Relaxed point defects in Zr2GeS4Se (Pnma)

Each is one defect in a periodic cell, named by the atoms that it adds and removes. Nearby atoms may have rearranged, and its site needn't be the most stable one. Unless it was free, the lattice is the bulk crystal's, which may come from another functional.

Zr in place of one S atom (Ge12S47Se12Zr25, charge +2, atomic moments summing to 1.1 μB), loosely relaxed in r2SCAN+rVV10:
96
Lattice="-8.8439 3.6908 0 0 11.0725 0 0 3.6908 -23.6455" pbc="T T T"
S -5.652 8.24 -22.964
S -5.939 11.975 -22.987
S -5.674 15.816 -23.008
Zr -7.336 14.089 -22.708
Zr -7.424 9.924 -22.621
Zr -7.582 17.552 -22.55
Zr -3.118 8.305 -22.517
S -0.512 4.646 -22.223
S -0.443 11.931 -22.226
S -3.409 13.83 -20.881
S -3.336 6.504 -20.693
S -3.37 10.12 -20.711
Zr -5.165 12.031 -20.545
Zr -5.091 15.709 -20.466
Zr -5.234 8.3 -20.349
S -6.894 13.873 -20.194
S -6.942 6.433 -20.075
S -6.975 10.172 -20.146
Ge -2.922 13.791 -18.489
Ge -2.974 10.102 -18.086
Ge -2.942 6.482 -18.037
Se -4.628 12.01 -17.896
Se -4.575 15.647 -17.855
Se -4.692 8.301 -17.708
Se -0.172 8.31 -17.551
Se -0.158 4.623 -17.545
Se -0.195 11.99 -17.544
Ge -7.395 6.432 -16.935
Ge -7.372 10.151 -16.911
Ge -7.389 13.845 -16.912
S -2.509 6.463 -15.381
S -2.513 10.159 -15.382
S -2.501 13.849 -15.351
Zr -0.726 4.605 -14.911
Zr -0.714 8.32 -14.915
Zr -0.742 12.021 -14.906
S -7.838 6.455 -14.575
S -7.847 10.151 -14.564
S -7.849 13.85 -14.564
S -4.961 4.614 -13.29
S -4.968 8.306 -13.294
S -4.964 12 -13.291
Zr -3.24 6.461 -12.869
Zr -3.241 10.154 -12.875
Zr -3.218 13.841 -12.886
S -1.484 4.629 -12.486
S -1.49 8.307 -12.499
S -1.485 11.985 -12.477
S -7.37 6.451 -11.211
S -7.367 10.155 -11.212
S -7.371 13.84 -11.202
Zr -5.634 4.607 -10.797
Zr -5.65 8.304 -10.802
Zr -5.632 12.003 -10.799
S -3.885 6.461 -10.414
S -3.887 10.145 -10.415
S -3.878 13.842 -10.409
S -0.958 4.608 -9.117
S -0.967 8.304 -9.095
S -0.969 11.995 -9.079
Zr -8.065 6.445 -8.755
Zr -8.069 10.142 -8.757
Zr -8.075 13.833 -8.745
S -6.3 4.608 -8.33
S -6.299 8.303 -8.334
S -6.301 11.99 -8.332
Ge -1.428 4.616 -6.772
Ge -1.434 8.307 -6.742
Ge -1.42 12.009 -6.722
Se -8.628 6.47 -6.127
Se -8.647 10.143 -6.131
Se -8.644 13.832 -6.114
Se -4.285 2.769 -5.766
Se -4.28 6.45 -5.767
Se -4.177 10.148 -5.747
Ge -5.865 8.356 -5.163
Ge -5.873 11.957 -5.168
Ge -5.934 4.619 -5.111
S -1.905 4.604 -3.67
S -1.85 8.277 -3.505
S -1.858 12.014 -3.502
Zr -3.68 2.742 -3.2
Zr -3.68 6.468 -3.205
Zr -3.612 10.144 -3.126
S -5.363 8.312 -2.78
S -5.37 11.981 -2.785
S -5.364 4.616 -2.749
Zr -1.063 4.612 -1.371
S -8.197 6.454 -1.42
S -8.186 10.147 -1.447
S -8.201 13.843 -1.448
Zr -1.1 0.891 -1.053
Zr -1.102 8.35 -1.07
S -2.859 2.81 -0.676
S -2.855 6.416 -0.677
S -2.855 10.137 -0.651

Zr in place of one S atom (Ge12S47Se12Zr25, charge +4), loosely relaxed in r2SCAN+rVV10:
96
Lattice="-8.8439 3.6908 0 0 11.0725 0 0 3.6908 -23.6455" pbc="T T T"
S -5.645 8.205 -22.969
S -5.793 11.984 -23.03
S -5.695 15.809 -23.025
Zr -7.296 9.988 -22.691
Zr -7.274 14.021 -22.719
Zr -3.085 8.299 -22.494
Zr -7.651 17.487 -22.517
S -0.354 4.689 -22.224
S -0.368 11.894 -22.219
S -3.295 13.843 -20.794
S -3.319 6.553 -20.684
S -3.33 10.057 -20.693
Zr -5.045 12.05 -20.526
Zr -5.011 15.676 -20.455
Zr -5.247 8.319 -20.259
S -6.93 10.227 -20.196
S -6.833 13.852 -20.22
S -6.881 6.394 -20.089
Ge -2.906 13.803 -18.316
Ge -2.926 6.479 -17.867
Ge -2.939 10.099 -17.884
Se -4.629 12.003 -17.888
Se -4.609 15.657 -17.853
Se -4.728 8.31 -17.667
Se -0.186 4.634 -17.57
Se -0.203 8.317 -17.572
Se -0.225 11.994 -17.57
Ge -7.435 6.439 -16.952
Ge -7.404 10.163 -16.923
Ge -7.415 13.85 -16.938
S -2.533 6.468 -15.378
S -2.539 10.166 -15.379
S -2.519 13.855 -15.354
Zr -0.739 4.603 -14.911
Zr -0.716 8.325 -14.914
Zr -0.752 12.035 -14.909
S -7.844 6.461 -14.599
S -7.86 10.156 -14.584
S -7.859 13.856 -14.594
S -4.969 4.623 -13.29
S -4.979 8.308 -13.298
S -4.97 11.999 -13.292
Zr -3.243 13.848 -12.865
Zr -3.268 6.47 -12.826
Zr -3.271 10.151 -12.83
S -1.491 4.637 -12.498
S -1.492 8.31 -12.514
S -1.496 11.984 -12.495
S -7.376 6.455 -11.205
S -7.38 10.159 -11.208
S -7.382 13.84 -11.202
Zr -5.645 4.601 -10.794
Zr -5.662 8.312 -10.803
Zr -5.645 12.008 -10.795
S -3.893 6.462 -10.4
S -3.889 10.153 -10.401
S -3.881 13.841 -10.403
S -0.982 4.609 -9.111
S -0.988 8.309 -9.104
S -0.99 11.994 -9.084
Zr -8.097 10.145 -8.754
Zr -8.091 6.445 -8.75
Zr -8.096 13.835 -8.742
S -6.312 4.609 -8.328
S -6.313 8.306 -8.338
S -6.314 11.99 -8.329
Ge -1.426 4.616 -6.769
Ge -1.44 8.307 -6.76
Ge -1.42 12.013 -6.733
Se -8.629 6.469 -6.113
Se -8.654 10.147 -6.12
Se -8.653 13.83 -6.106
Se -4.274 2.765 -5.777
Se -4.272 6.445 -5.789
Se -4.151 10.149 -5.754
Ge -5.949 4.616 -5.191
Ge -5.868 8.36 -5.245
Ge -5.88 11.953 -5.234
S -1.953 4.601 -3.697
S -1.861 8.266 -3.512
S -1.861 12.02 -3.505
Zr -3.737 2.742 -3.22
Zr -3.738 6.46 -3.235
Zr -3.655 10.142 -3.143
S -5.408 4.61 -2.779
S -5.393 8.321 -2.82
S -5.402 11.968 -2.808
Zr -1.1 4.609 -1.432
S -8.197 6.484 -1.411
S -8.201 10.115 -1.425
S -8.191 13.832 -1.412
Zr -1.103 0.883 -1.128
Zr -1.115 8.343 -1.144
S -2.848 2.795 -0.664
S -2.85 6.414 -0.673
S -2.825 10.141 -0.639

Zr in place of one S atom (Ge12S47Se12Zr25, charge +6), relaxed in r2SCAN+rVV10:
96
Lattice="-8.8439 3.6908 0 0 11.0725 0 0 3.6908 -23.6455" pbc="T T T"
S -5.719 8.167 -23.054
S -5.811 11.99 -23.062
S -5.666 15.843 -23.051
Zr -7.32 9.933 -22.822
Zr -7.257 14.078 -22.795
Zr -7.718 17.533 -22.61
S -0.392 4.717 -22.215
S -0.357 11.867 -22.193
S -3.248 6.564 -20.79
S -3.287 10.049 -20.78
S -3.268 13.833 -20.8
Zr -5.03 12.016 -20.664
Zr -5.199 8.282 -20.555
Zr -4.961 15.713 -20.572
S -6.859 10.18 -20.295
S -6.742 13.863 -20.255
S -6.799 6.418 -20.129
Zr -2.208 8.326 -19.321
Ge -2.887 13.76 -18.363
Se -4.686 12.024 -17.867
Se -4.544 8.272 -17.843
Se -4.569 15.633 -17.834
Se -0.121 8.365 -17.666
Se -0.343 4.645 -17.649
Ge -2.825 6.202 -17.635
Ge -3.015 10.318 -17.603
Se -0.223 12.009 -17.624
Ge -7.478 6.502 -17.066
Ge -7.435 10.045 -17.08
Ge -7.34 13.975 -17.011
S -2.515 6.494 -15.37
S -2.523 10.169 -15.363
S -2.492 13.849 -15.353
Zr -0.749 4.587 -14.867
Zr -0.721 12.077 -14.876
Zr -0.683 8.335 -14.825
S -7.809 6.487 -14.673
S -7.831 10.158 -14.722
S -7.815 13.863 -14.677
S -4.974 4.614 -13.302
S -4.974 8.313 -13.292
S -4.976 12.001 -13.301
Zr -3.272 13.84 -12.822
Zr -3.353 6.447 -12.736
Zr -3.346 10.181 -12.731
S -1.491 4.647 -12.506
S -1.489 8.308 -12.544
S -1.485 11.97 -12.509
S -7.427 6.448 -11.238
S -7.421 10.163 -11.239
S -7.414 13.841 -11.233
Zr -5.723 4.601 -10.759
Zr -5.771 8.305 -10.776
Zr -5.718 12.015 -10.757
S -3.93 6.468 -10.372
S -3.934 10.139 -10.367
S -3.919 13.845 -10.402
S -1.033 4.611 -9.124
S -1.044 8.305 -9.106
S -1.038 11.99 -9.09
Zr -8.157 6.448 -8.748
Zr -8.161 10.148 -8.749
Zr -8.159 13.829 -8.732
S -6.361 4.608 -8.336
S -6.36 8.305 -8.344
S -6.355 11.987 -8.335
Ge -1.483 4.615 -6.771
Ge -1.481 8.313 -6.741
Ge -1.466 12.003 -6.724
Se -8.672 6.468 -6.136
Se -8.693 10.142 -6.14
Se -8.676 13.832 -6.12
Se -4.267 2.755 -5.76
Se -4.248 6.447 -5.767
Se -4.185 10.147 -5.76
Ge -5.928 4.62 -5.187
Ge -5.871 8.333 -5.231
Ge -5.886 11.961 -5.205
S -1.962 4.599 -3.713
S -1.883 8.276 -3.528
S -1.902 11.993 -3.536
Zr -3.781 2.718 -3.173
Zr -3.776 6.485 -3.177
Zr -3.672 10.127 -3.151
S -5.448 4.609 -2.795
S -5.436 8.32 -2.811
S -5.435 11.955 -2.792
Zr -1.284 4.607 -1.454
S -8.276 6.512 -1.449
S -8.265 10.062 -1.404
S -8.264 13.828 -1.414
Zr -1.225 0.924 -1.145
Zr -1.215 8.279 -1.135
S -2.876 2.822 -0.686
S -2.881 6.388 -0.686
S -2.887 10.134 -0.636

Zr in place of one S atom (Ge12S47Se12Zr25, charge -2), loosely relaxed in r2SCAN+rVV10:
96
Lattice="-8.8439 3.6908 0 0 11.0725 0 0 3.6908 -23.6455" pbc="T T T"
S -5.953 11.943 -23.025
S -5.971 15.732 -23.026
Zr -7.73 13.814 -22.674
Zr -7.822 10.224 -22.597
Zr -7.867 17.45 -22.639
S -0.57 4.618 -22.16
S -0.629 11.945 -22.164
S -0.634 8.322 -22.109
S -3.622 6.516 -20.961
S -3.619 10.055 -20.994
S -3.544 13.838 -20.932
Zr -5.288 12.002 -20.595
Zr -5.326 15.679 -20.607
Zr -5.404 8.291 -20.45
S -7.069 6.435 -20.121
S -7.053 10.169 -20.105
S -7.015 13.827 -20.124
Ge -3.029 10.111 -18.657
Ge -3.042 6.445 -18.626
Ge -3.01 13.832 -18.594
Se -4.61 11.975 -17.954
Se -4.646 8.298 -17.896
Se -4.631 15.679 -17.948
Se -0.264 4.617 -17.556
Se -0.264 11.981 -17.555
Se -0.249 8.307 -17.549
Ge -7.468 6.442 -17.018
Ge -7.456 10.139 -16.993
Ge -7.445 13.831 -16.987
S -2.565 6.465 -15.319
S -2.564 10.15 -15.326
S -2.565 13.843 -15.32
Zr -0.801 4.622 -14.913
Zr -0.795 8.314 -14.908
Zr -0.799 11.999 -14.912
S -7.902 6.457 -14.618
S -7.901 10.148 -14.599
S -7.897 13.842 -14.595
S -4.976 8.303 -13.257
S -4.976 11.999 -13.257
S -4.977 4.614 -13.232
Zr -3.244 10.15 -12.852
Zr -3.237 6.463 -12.844
Zr -3.233 13.837 -12.847
S -1.486 4.615 -12.451
S -1.488 8.31 -12.451
S -1.485 11.993 -12.454
S -7.357 6.442 -11.156
S -7.363 10.147 -11.168
S -7.346 13.858 -11.161
Zr -5.605 4.619 -10.725
Zr -5.64 8.3 -10.745
Zr -5.636 11.995 -10.748
S -3.872 6.466 -10.354
S -3.887 10.146 -10.368
S -3.875 13.836 -10.358
S -0.978 4.62 -8.985
S -0.972 8.301 -8.989
S -0.969 11.998 -8.993
Zr -8.098 6.463 -8.702
Zr -8.073 10.146 -8.698
Zr -8.094 13.826 -8.711
S -6.301 8.298 -8.293
S -6.303 11.996 -8.293
S -6.297 4.61 -8.234
Ge -1.387 4.627 -6.563
Ge -1.386 8.317 -6.558
Ge -1.402 11.997 -6.562
Se -8.58 6.449 -6.059
Se -8.568 10.15 -6.055
Se -8.568 13.841 -6.064
Se -4.119 2.772 -5.724
Se -4.126 6.463 -5.715
Se -4.217 10.148 -5.72
Ge -5.771 4.629 -5.486
Ge -5.803 8.284 -5.051
Ge -5.792 12.041 -5.065
S -1.828 8.289 -3.564
S -1.771 4.606 -3.514
S -1.832 12.006 -3.541
Zr -3.569 10.142 -3.073
Zr -3.525 2.806 -3.019
Zr -3.507 6.417 -3.017
S -5.373 4.624 -2.785
S -5.298 8.293 -2.732
S -5.303 12.013 -2.741
S -8.246 10.127 -1.45
S -8.221 6.445 -1.396
S -8.324 13.864 -1.412
Zr -1.244 8.186 -1.077
Zr -1.244 1.06 -1.05
Zr -1.284 4.627 -0.997
S -2.897 10.156 -0.647
S -3.035 2.739 -0.503
S -3.002 6.517 -0.494
Zr -4.54 4.653 -0.433

Zr in place of one S atom (Ge12S47Se12Zr25, charge +3, atomic moments summing to 0.4 μB), loosely relaxed in r2SCAN+rVV10:
96
Lattice="-8.8439 3.6908 0 0 11.0725 0 0 3.6908 -23.6455" pbc="T T T"
S -5.675 8.258 -22.96
S -5.801 11.977 -23.023
S -5.732 15.778 -23.012
Zr -7.337 13.966 -22.705
Zr -7.387 10.044 -22.643
Zr -3.109 8.3 -22.5
Zr -7.635 17.479 -22.505
S -0.392 4.669 -22.226
S -0.399 11.903 -22.222
S -3.362 13.844 -20.84
S -3.354 6.509 -20.699
S -3.35 10.098 -20.701
Zr -5.099 12.035 -20.513
Zr -5.087 15.683 -20.461
Zr -5.229 8.318 -20.331
S -6.966 10.216 -20.168
S -6.887 13.838 -20.2
S -6.937 6.418 -20.081
Ge -2.919 13.817 -18.416
Ge -2.949 10.089 -17.967
Ge -2.955 6.48 -17.947
Se -4.614 12.009 -17.887
Se -4.618 15.654 -17.856
Se -4.712 8.309 -17.686
Se -0.162 4.63 -17.554
Se -0.196 8.312 -17.558
Se -0.208 11.997 -17.559
Ge -7.408 6.436 -16.935
Ge -7.386 10.163 -16.912
Ge -7.41 13.846 -16.926
S -2.521 6.464 -15.379
S -2.526 10.165 -15.377
S -2.514 13.855 -15.349
Zr -0.732 4.603 -14.912
Zr -0.721 8.323 -14.914
Zr -0.747 12.033 -14.91
S -7.839 6.46 -14.581
S -7.858 10.156 -14.571
S -7.86 13.853 -14.579
S -4.965 4.617 -13.295
S -4.972 8.308 -13.301
S -4.965 12.002 -13.295
Zr -3.254 6.465 -12.853
Zr -3.256 10.154 -12.854
Zr -3.228 13.847 -12.875
S -1.487 4.635 -12.49
S -1.494 8.309 -12.503
S -1.491 11.986 -12.486
S -7.37 6.457 -11.208
S -7.373 10.157 -11.212
S -7.369 13.841 -11.205
Zr -5.632 4.608 -10.802
Zr -5.649 8.31 -10.809
Zr -5.632 12.003 -10.802
S -3.885 6.465 -10.41
S -3.883 10.149 -10.408
S -3.88 13.842 -10.404
S -0.975 4.612 -9.117
S -0.981 8.308 -9.107
S -0.98 11.995 -9.09
Zr -8.083 6.45 -8.756
Zr -8.087 10.145 -8.76
Zr -8.087 13.833 -8.75
S -6.309 4.611 -8.335
S -6.308 8.307 -8.341
S -6.309 11.99 -8.335
Ge -1.427 4.618 -6.772
Ge -1.436 8.308 -6.761
Ge -1.418 12.014 -6.737
Se -8.629 6.471 -6.119
Se -8.651 10.146 -6.126
Se -8.649 13.833 -6.113
Se -4.273 2.77 -5.771
Se -4.265 6.447 -5.776
Se -4.161 10.151 -5.75
Ge -5.932 4.622 -5.152
Ge -5.859 8.355 -5.206
Ge -5.872 11.959 -5.2
S -1.914 4.602 -3.66
S -1.848 8.27 -3.511
S -1.855 12.015 -3.506
Zr -3.704 2.746 -3.213
Zr -3.702 6.46 -3.219
Zr -3.637 10.14 -3.133
S -5.382 4.614 -2.759
S -5.373 8.312 -2.801
S -5.379 11.977 -2.792
Zr -1.077 4.605 -1.371
S -8.187 6.468 -1.429
S -8.188 10.125 -1.446
S -8.187 13.832 -1.412
Zr -1.083 0.889 -1.112
Zr -1.101 8.341 -1.124
S -2.847 2.787 -0.663
S -2.841 6.426 -0.671
S -2.819 10.14 -0.647

Zr in place of one S atom (Ge12S47Se12Zr25, charge +1, atomic moments summing to 0.5 μB), loosely relaxed in r2SCAN+rVV10:
96
Lattice="-8.8439 3.6908 0 0 11.0725 0 0 3.6908 -23.6455" pbc="T T T"
S -5.632 8.259 -22.997
S -5.966 11.966 -22.977
S -5.648 15.821 -23.003
Zr -7.342 14.117 -22.715
Zr -7.451 9.902 -22.589
Zr -7.554 17.582 -22.569
Zr -3.142 8.31 -22.547
S -0.54 4.63 -22.216
S -0.452 11.936 -22.211
S -3.444 13.821 -20.862
S -3.377 6.506 -20.714
S -3.425 10.129 -20.737
Zr -5.224 12.036 -20.544
Zr -5.131 15.718 -20.469
Zr -5.32 8.293 -20.395
S -6.937 13.886 -20.206
S -6.972 6.41 -20.058
S -7.01 10.183 -20.115
Ge -2.947 13.783 -18.497
Ge -3.007 10.105 -18.192
Ge -2.958 6.487 -18.121
Se -4.647 12.002 -17.886
Se -4.568 15.658 -17.846
Se -4.695 8.296 -17.74
Se -0.177 4.622 -17.541
Se -0.167 8.315 -17.541
Se -0.2 11.987 -17.536
Ge -7.4 6.435 -16.954
Ge -7.375 10.143 -16.924
Ge -7.383 13.849 -16.912
S -2.507 6.467 -15.375
S -2.512 10.156 -15.37
S -2.505 13.846 -15.343
Zr -0.73 4.607 -14.912
Zr -0.72 8.321 -14.914
Zr -0.742 12.016 -14.906
S -7.841 6.457 -14.581
S -7.85 10.148 -14.568
S -7.847 13.85 -14.56
S -4.962 4.613 -13.291
S -4.968 8.304 -13.293
S -4.959 11.998 -13.289
Zr -3.234 6.46 -12.882
Zr -3.23 10.149 -12.885
Zr -3.214 13.843 -12.887
S -1.484 4.629 -12.478
S -1.488 8.302 -12.485
S -1.488 11.989 -12.468
S -7.366 6.451 -11.214
S -7.363 10.152 -11.213
S -7.367 13.838 -11.202
Zr -5.631 4.609 -10.8
Zr -5.642 8.302 -10.802
Zr -5.628 11.999 -10.798
S -3.883 6.459 -10.413
S -3.886 10.143 -10.412
S -3.879 13.841 -10.406
S -0.955 4.607 -9.115
S -0.965 8.301 -9.087
S -0.967 11.993 -9.073
Zr -8.064 6.444 -8.756
Zr -8.068 10.14 -8.755
Zr -8.075 13.831 -8.743
S -6.299 4.606 -8.335
S -6.299 8.301 -8.337
S -6.301 11.988 -8.334
Ge -1.427 4.615 -6.763
Ge -1.43 8.307 -6.724
Ge -1.418 12.004 -6.706
Se -8.624 6.467 -6.132
Se -8.639 10.14 -6.133
Se -8.634 13.83 -6.114
Se -4.28 2.772 -5.764
Se -4.269 6.45 -5.766
Se -4.177 10.149 -5.744
Ge -5.911 4.623 -5.079
Ge -5.847 8.352 -5.139
Ge -5.858 11.961 -5.139
S -1.877 4.603 -3.67
S -1.825 8.282 -3.51
S -1.841 12.005 -3.509
Zr -3.638 2.736 -3.186
Zr -3.639 6.472 -3.194
Zr -3.574 10.138 -3.111
S -5.339 8.309 -2.772
S -5.344 11.98 -2.776
S -5.331 4.62 -2.736
S -8.172 10.151 -1.456
S -8.184 13.851 -1.466
Zr -1.042 4.607 -1.359
S -8.187 6.444 -1.405
Zr -1.081 0.89 -1.026
Zr -1.063 8.362 -1.042
S -2.854 2.81 -0.676
S -2.83 6.424 -0.682
S -2.847 10.135 -0.647

Zr in place of one S atom (Ge12S47Se12Zr25, charge +5, atomic moments summing to 0.6 μB), loosely relaxed in r2SCAN+rVV10:
96
Lattice="-8.8439 3.6908 0 0 11.0725 0 0 3.6908 -23.6455" pbc="T T T"
S -5.812 11.983 -23.061
S -5.665 15.845 -23.05
S -5.702 8.172 -23.028
Zr -7.312 9.926 -22.775
Zr -7.251 14.074 -22.776
Zr -7.69 17.537 -22.584
S -0.4 4.7 -22.21
S -0.359 11.87 -22.202
S -3.29 6.541 -20.819
S -3.304 10.078 -20.805
S -3.299 13.838 -20.785
Zr -5.053 11.995 -20.643
Zr -5.003 15.725 -20.553
Zr -5.191 8.294 -20.492
S -6.901 10.205 -20.274
S -6.78 13.851 -20.256
S -6.843 6.421 -20.116
Zr -2.224 8.321 -19.402
Ge -2.935 13.77 -18.38
Se -4.705 12.011 -17.868
Se -4.517 8.283 -17.838
Se -4.602 15.654 -17.839
Ge -2.812 6.196 -17.664
Se -0.311 4.619 -17.628
Se -0.163 8.356 -17.626
Ge -2.979 10.334 -17.64
Se -0.209 12.018 -17.61
Ge -7.434 10.057 -17.089
Ge -7.436 6.489 -17.044
Ge -7.349 13.953 -17.03
S -2.511 6.49 -15.371
S -2.52 10.167 -15.368
S -2.48 13.846 -15.346
Zr -0.734 4.591 -14.878
Zr -0.71 12.063 -14.883
Zr -0.688 8.333 -14.836
S -7.81 6.481 -14.653
S -7.829 10.163 -14.718
S -7.811 13.853 -14.682
S -4.964 4.616 -13.298
S -4.97 8.313 -13.304
S -4.966 11.999 -13.299
Zr -3.335 6.454 -12.753
Zr -3.33 10.173 -12.752
Zr -3.253 13.84 -12.835
S -1.488 4.651 -12.505
S -1.487 8.31 -12.537
S -1.482 11.965 -12.508
S -7.415 6.449 -11.244
S -7.409 10.16 -11.247
S -7.407 13.841 -11.243
Zr -5.716 4.599 -10.763
Zr -5.753 8.305 -10.788
Zr -5.712 12.016 -10.765
S -3.924 6.463 -10.382
S -3.928 10.143 -10.38
S -3.914 13.844 -10.408
S -1.016 4.61 -9.15
S -1.036 8.309 -9.135
S -1.027 11.988 -9.116
Zr -8.148 6.444 -8.754
Zr -8.156 10.153 -8.757
Zr -8.151 13.829 -8.742
S -6.358 8.307 -8.356
S -6.353 4.606 -8.339
S -6.348 11.989 -8.341
Ge -1.499 4.613 -6.801
Ge -1.502 8.312 -6.773
Ge -1.479 12.002 -6.752
Se -8.688 6.469 -6.152
Se -8.714 10.141 -6.157
Se -8.692 13.829 -6.14
Se -4.288 2.757 -5.752
Se -4.27 6.449 -5.758
Se -4.204 10.148 -5.748
Ge -5.943 4.62 -5.151
Ge -5.885 8.335 -5.195
Ge -5.902 11.962 -5.177
S -1.957 4.6 -3.715
S -1.883 8.277 -3.527
S -1.897 11.998 -3.531
Zr -3.776 2.718 -3.165
Zr -3.77 6.485 -3.168
Zr -3.658 10.13 -3.142
S -5.444 4.611 -2.772
S -5.426 8.323 -2.79
S -5.427 11.955 -2.775
Zr -1.271 4.608 -1.451
S -8.271 6.515 -1.421
S -8.258 10.065 -1.403
S -8.261 13.832 -1.411
Zr -1.206 0.926 -1.125
Zr -1.193 8.284 -1.121
S -2.87 2.826 -0.689
S -2.871 6.388 -0.689
S -2.879 10.134 -0.634

Zr in place of one S atom (Ge12S47Se12Zr25, charge -1, atomic moments summing to 0.6 μB), loosely relaxed in r2SCAN+rVV10:
96
Lattice="-8.8439 3.6908 0 0 11.0725 0 0 3.6908 -23.6455" pbc="T T T"
S -5.945 11.948 -23.022
S -5.97 15.741 -23.024
Zr -7.708 13.817 -22.673
Zr -7.808 10.234 -22.588
Zr -7.868 17.444 -22.61
S -0.569 4.628 -22.16
S -0.63 11.933 -22.167
S -0.627 8.327 -22.123
S -3.606 6.518 -20.967
S -3.6 10.066 -20.988
S -3.528 13.84 -20.927
Zr -5.271 12.007 -20.585
Zr -5.302 15.679 -20.6
Zr -5.375 8.298 -20.437
S -7.053 6.444 -20.123
S -7.039 10.166 -20.112
S -7.004 13.83 -20.132
Ge -3.027 6.443 -18.626
Ge -3.017 10.122 -18.649
Ge -3.011 13.834 -18.58
Se -4.616 11.977 -17.95
Se -4.627 8.299 -17.892
Se -4.631 15.687 -17.947
Se -0.263 4.616 -17.552
Se -0.244 8.306 -17.55
Se -0.257 11.983 -17.552
Ge -7.46 6.444 -17.01
Ge -7.452 10.137 -16.989
Ge -7.438 13.83 -16.986
S -2.559 6.463 -15.324
S -2.559 10.15 -15.328
S -2.562 13.841 -15.324
Zr -0.791 4.619 -14.917
Zr -0.784 8.313 -14.917
Zr -0.788 12.001 -14.918
S -7.894 6.458 -14.613
S -7.895 10.146 -14.598
S -7.891 13.843 -14.596
S -4.971 4.612 -13.219
S -4.972 8.302 -13.242
S -4.975 12 -13.244
Zr -3.222 6.464 -12.856
Zr -3.234 10.152 -12.862
Zr -3.219 13.834 -12.856
S -1.484 4.613 -12.452
S -1.486 8.311 -12.454
S -1.482 11.991 -12.455
S -7.368 10.148 -11.159
S -7.366 6.439 -11.143
S -7.361 13.856 -11.148
Zr -5.615 4.613 -10.73
Zr -5.643 8.301 -10.739
Zr -5.639 11.998 -10.743
S -3.877 6.46 -10.361
S -3.889 10.148 -10.37
S -3.875 13.837 -10.362
S -0.983 4.616 -8.993
S -0.977 8.3 -8.998
S -0.973 11.994 -9.001
Zr -8.105 6.461 -8.687
Zr -8.081 10.143 -8.688
Zr -8.101 13.821 -8.696
S -6.312 8.296 -8.288
S -6.311 11.993 -8.29
S -6.3 4.608 -8.233
Ge -1.403 4.628 -6.585
Ge -1.402 8.314 -6.58
Ge -1.413 11.993 -6.585
Se -8.598 6.45 -6.055
Se -8.586 10.148 -6.054
Se -8.584 13.837 -6.061
Se -4.138 2.772 -5.735
Se -4.142 6.467 -5.723
Se -4.217 10.149 -5.721
Ge -5.79 4.634 -5.5
Ge -5.811 8.292 -5.055
Ge -5.803 12.034 -5.069
S -1.831 8.295 -3.551
S -1.787 4.609 -3.506
S -1.833 12.003 -3.527
Zr -3.544 2.787 -3.051
Zr -3.576 10.139 -3.073
Zr -3.532 6.431 -3.035
S -5.375 4.617 -2.795
S -5.309 8.295 -2.731
S -5.313 12.01 -2.741
S -8.243 10.135 -1.452
S -8.217 6.44 -1.39
S -8.32 13.865 -1.395
Zr -1.25 8.184 -1.067
Zr -1.237 1.046 -1.04
Zr -1.271 4.631 -1.01
S -2.902 10.156 -0.646
S -3.043 2.743 -0.518
S -3.018 6.503 -0.498
Zr -4.568 4.644 -0.441

Zr in place of one Se atom (Ge12S48Se11Zr25, charge +2), relaxed in r2SCAN+rVV10:
96
Lattice="-8.8439 3.6908 0 0 11.0725 0 0 3.6908 -23.6455" pbc="T T T"
S -5.827 8.23 -23.229
S -5.78 11.896 -22.968
S -5.742 15.592 -22.947
Zr -7.565 10.053 -22.708
Zr -7.548 13.762 -22.637
Zr -7.527 17.451 -22.637
S -0.409 4.547 -22.185
S -0.401 8.213 -22.196
S -0.41 11.917 -22.217
S -3.237 10.182 -21.139
Zr -4.825 8.214 -20.963
Zr -4.999 11.909 -20.579
S -3.307 13.799 -20.608
Zr -5.158 15.557 -20.483
S -3.164 6.391 -20.445
S -6.771 6.453 -20.234
S -6.651 9.871 -20.128
S -6.828 13.708 -20.116
Ge -2.864 9.879 -18.786
Ge -3.981 7.049 -18.417
Ge -2.978 13.968 -18.193
Zr -5.604 9.057 -17.977
Se -4.551 11.537 -17.881
Se -4.734 15.713 -17.775
Se -0.647 4.648 -17.686
Se -0.311 8.462 -17.632
Se -0.05 12.109 -17.622
Ge -7.573 6.774 -17.044
Ge -7.897 10.191 -17.03
Ge -7.309 13.884 -16.981
S -2.623 6.566 -15.341
S -2.552 10.219 -15.337
S -2.62 13.824 -15.31
Zr -0.986 4.664 -14.928
Zr -0.842 8.389 -14.89
Zr -0.775 12.034 -14.905
S -7.936 6.608 -14.714
S -7.957 10.161 -14.714
S -7.892 13.891 -14.619
S -4.999 4.639 -13.261
S -4.988 8.369 -13.272
S -4.983 12.025 -13.255
Zr -3.303 6.504 -12.845
Zr -3.253 10.201 -12.812
Zr -3.283 13.872 -12.803
S -1.517 4.662 -12.491
S -1.497 8.34 -12.471
S -1.467 12.048 -12.486
S -7.397 6.484 -11.19
S -7.403 10.179 -11.191
S -7.394 13.856 -11.175
Zr -5.684 4.641 -10.754
Zr -5.69 8.339 -10.749
Zr -5.677 12.017 -10.744
S -3.917 6.497 -10.388
S -3.899 10.174 -10.372
S -3.907 13.866 -10.362
S -1.003 4.622 -9.044
S -1 8.314 -9.035
S -0.998 12.002 -9.033
Zr -8.115 6.463 -8.707
Zr -8.116 10.153 -8.709
Zr -8.108 13.841 -8.698
S -6.324 4.625 -8.307
S -6.326 8.317 -8.309
S -6.323 11.998 -8.301
Ge -1.428 4.619 -6.663
Ge -1.416 8.319 -6.65
Ge -1.414 12 -6.65
Se -8.614 6.461 -6.086
Se -8.622 10.142 -6.086
Se -8.604 13.841 -6.073
Se -4.171 2.71 -5.705
Se -4.16 6.427 -5.742
Se -4.184 10.117 -5.697
Ge -5.8 4.583 -5.155
Ge -5.814 8.267 -5.108
Ge -5.828 11.964 -5.085
S -1.822 4.542 -3.503
S -1.828 8.259 -3.514
S -1.84 11.942 -3.482
Zr -3.627 2.711 -3.083
Zr -3.596 6.405 -3.126
Zr -3.62 10.085 -3.084
S -5.343 4.576 -2.783
S -5.336 8.241 -2.737
S -5.343 11.943 -2.714
S -8.229 6.384 -1.455
S -8.245 13.779 -1.472
S -8.199 10.073 -1.437
Zr -1.156 4.56 -1.066
Zr -1.117 8.249 -1.071
Zr -1.169 0.838 -1.046
S -2.855 6.398 -0.667
S -2.867 2.718 -0.595
S -2.862 10.069 -0.599
